Relaxed surfaces of FeNi2 (P4/mmm)

Miller indices refer to the conventional cell with roughly a = 3.5 Å, c = 10.6 Å. A slab's termination, or an adsorbate's site, needn't be the most stable one. Unless it was free, the lattice is the bulk crystal's, which may come from another functional.

A (113) slab (24 Fe and 48 Ni atoms, net moment 105.6 μB), relaxed in r2SCAN:
72
Lattice="4.986 0 0 2.493 12.9489 0 0 0 24.352" pbc="T T F"
Fe 4.986 0.005 7.123
Ni 1.238 2.158 7.142
Ni 3.748 2.158 7.142
Fe 2.493 4.322 7.123
Ni 4.986 4.292 7.126
Ni 3.757 6.459 7.122
Ni 6.215 6.459 7.122
Fe 2.493 8.641 7.091
Fe 4.986 8.65 7.11
Ni 3.758 10.812 7.143
Ni 6.214 10.812 7.143
Ni 4.986 12.944 7.145
Ni 1.244 0.709 9.133
Ni 3.742 0.709 9.133
Ni 2.493 2.844 9.126
Fe 4.986 2.867 9.103
Ni 1.246 4.994 9.118
Ni 3.74 4.994 9.118
Fe 2.493 7.173 9.103
Fe 4.986 7.178 9.132
Ni 3.739 9.36 9.137
Ni 6.233 9.36 9.137
Ni 2.493 11.518 9.123
Fe 4.986 11.505 9.112
Ni 1.246 3.565 11.146
Ni 3.74 3.565 11.146
Fe 2.493 5.758 11.145
Fe 2.493 1.432 11.168
Ni 4.986 1.414 11.15
Fe 4.986 5.753 11.162
Ni 3.738 7.938 11.172
Ni 6.234 7.938 11.172
Fe 2.493 10.07 11.161
Ni 4.986 10.084 11.169
Ni 3.74 12.223 11.161
Ni 6.232 12.223 11.161
Ni 1.245 2.121 13.18
Ni 3.741 2.121 13.18
Fe 2.493 4.306 13.19
Fe 4.986 4.301 13.207
Ni 3.739 6.494 13.206
Ni 6.233 6.494 13.206
Ni 2.493 8.645 13.202
Fe 4.986 8.628 13.184
Ni 3.74 10.785 13.191
Ni 6.232 10.785 13.191
Fe 2.493 12.938 13.191
Ni 4.986 12.925 13.183
Ni 1.246 0.699 15.215
Ni 3.74 0.699 15.215
Fe 2.493 2.881 15.22
Fe 4.986 2.887 15.249
Ni 1.247 5.065 15.234
Ni 3.739 5.065 15.234
Fe 2.493 7.192 15.249
Ni 4.986 7.215 15.226
Ni 3.737 9.351 15.219
Ni 6.235 9.351 15.219
Ni 2.493 11.49 15.229
Fe 4.986 11.504 15.24
Fe 2.493 1.409 17.242
Ni 1.264 3.6 17.23
Ni 3.722 3.6 17.23
Fe 4.986 5.737 17.229
Ni 2.493 5.767 17.226
Ni 3.731 7.901 17.209
Ni 6.241 7.901 17.209
Fe 2.493 10.054 17.229
Ni 4.986 10.064 17.207
Ni 3.758 12.197 17.209
Ni 6.214 12.197 17.209
Fe 4.986 1.418 17.261

A (112) slab (20 Fe and 40 Ni atoms, net moment 88.7 μB), relaxed in r2SCAN with the first 24 atoms held:
60
Lattice="4.986 0 0 0 11.6876 0 0 0 25.0345" pbc="T T F"
Ni 1.246 9.587 10.476
Ni 3.739 9.587 10.476
Fe 0 7.434 10.838
Fe 2.493 7.434 10.838
Ni 1.246 5.28 11.2
Ni 3.739 5.28 11.2
Ni 0 3.162 11.579
Fe 2.493 3.181 11.589
Ni 1.246 1.058 11.965
Ni 3.739 1.058 11.965
Fe 0 10.622 12.342
Ni 2.493 10.642 12.351
Ni 1.246 8.524 12.73
Ni 3.739 8.524 12.73
Fe 0 6.37 13.093
Fe 2.493 6.37 13.093
Ni 1.246 4.216 13.455
Ni 3.739 4.216 13.455
Fe 0 2.118 13.843
Ni 2.493 2.098 13.834
Ni 1.246 11.682 14.22
Ni 3.739 11.682 14.22
Ni 0 9.578 14.606
Fe 2.493 9.559 14.597
Ni 0 5.223 7.207
Fe 2.493 5.251 7.193
Ni 1.238 3.169 7.515
Ni 3.747 3.169 7.515
Fe 0 1.052 7.867
Ni 2.493 1.06 7.891
Ni 1.268 10.653 8.257
Ni 3.718 10.653 8.257
Fe 0 8.524 8.57
Fe 2.493 8.514 8.566
Ni 1.248 6.403 8.914
Ni 3.738 6.403 8.914
Ni 2.493 4.243 9.338
Fe 0 4.255 9.328
Ni 1.244 2.121 9.722
Ni 3.742 2.121 9.722
Ni 0 0.011 10.084
Fe 2.493 11.686 10.077
Ni 1.244 7.462 14.972
Ni 3.742 7.462 14.972
Fe 2.493 5.312 15.322
Fe 0 5.317 15.353
Ni 1.246 3.148 15.701
Ni 3.74 3.148 15.701
Ni 0 1.021 16.103
Fe 2.493 1.009 16.121
Ni 1.253 10.594 16.447
Ni 3.733 10.594 16.447
Fe 0 8.465 16.827
Ni 2.493 8.501 16.806
Ni 1.265 6.37 17.181
Ni 3.721 6.37 17.181
Fe 0 4.245 17.589
Fe 2.493 4.211 17.551
Ni 1.248 2.135 17.872
Ni 3.738 2.135 17.872

A (001) slab (4 Fe and 8 Ni atoms, net moment 17.8 μB), relaxed in r2SCAN with the first 4 atoms held:
12
Lattice="3.5256 0 0 0 3.5256 0 0 0 22.9783" pbc="T T F"
Fe 0 0 10.589
Ni 1.763 1.763 10.568
Ni 1.763 0 12.322
Ni 0 1.763 12.322
Fe 0 0 7.059
Ni 1.763 1.763 7.158
Ni 1.763 0 8.822
Ni 0 1.763 8.822
Fe 0 0 14.128
Fe 1.763 1.763 14.132
Ni 1.763 0 15.829
Ni 0 1.763 15.829

A (100) slab (12 Fe and 24 Ni atoms, net moment 53.3 μB), relaxed in r2SCAN with the first 12 atoms held:
36
Lattice="3.5256 0 0 0 10.5707 0 0 0 22.954" pbc="T T F"
Fe 1.763 0 10.596
Ni 0 1.793 10.596
Ni 1.763 3.547 10.596
Ni 0 5.285 10.596
Ni 1.763 7.024 10.596
Ni 0 8.777 10.596
Fe 0 0 12.358
Ni 1.763 1.793 12.358
Fe 0 3.526 12.358
Ni 1.763 5.285 12.358
Fe 0 7.045 12.358
Ni 1.763 8.777 12.358
Fe 1.763 0 7.054
Ni 0 1.781 7.145
Ni 1.763 3.526 7.142
Ni 1.763 7.045 7.142
Ni 0 8.79 7.145
Ni 0 5.285 7.162
Fe 0 0 8.818
Ni 1.763 1.775 8.831
Fe 0 3.527 8.808
Ni 1.763 5.285 8.837
Fe 0 7.044 8.808
Ni 1.763 8.796 8.831
Fe 1.763 0 14.116
Ni 0 1.793 14.128
Ni 1.763 3.531 14.131
Ni 0 5.285 14.118
Ni 1.763 7.04 14.131
Ni 0 8.778 14.128
Ni 1.763 1.774 15.804
Ni 1.763 5.285 15.786
Ni 1.763 8.797 15.804
Fe 0 0 15.902
Fe 0 3.576 15.899
Fe 0 6.995 15.899
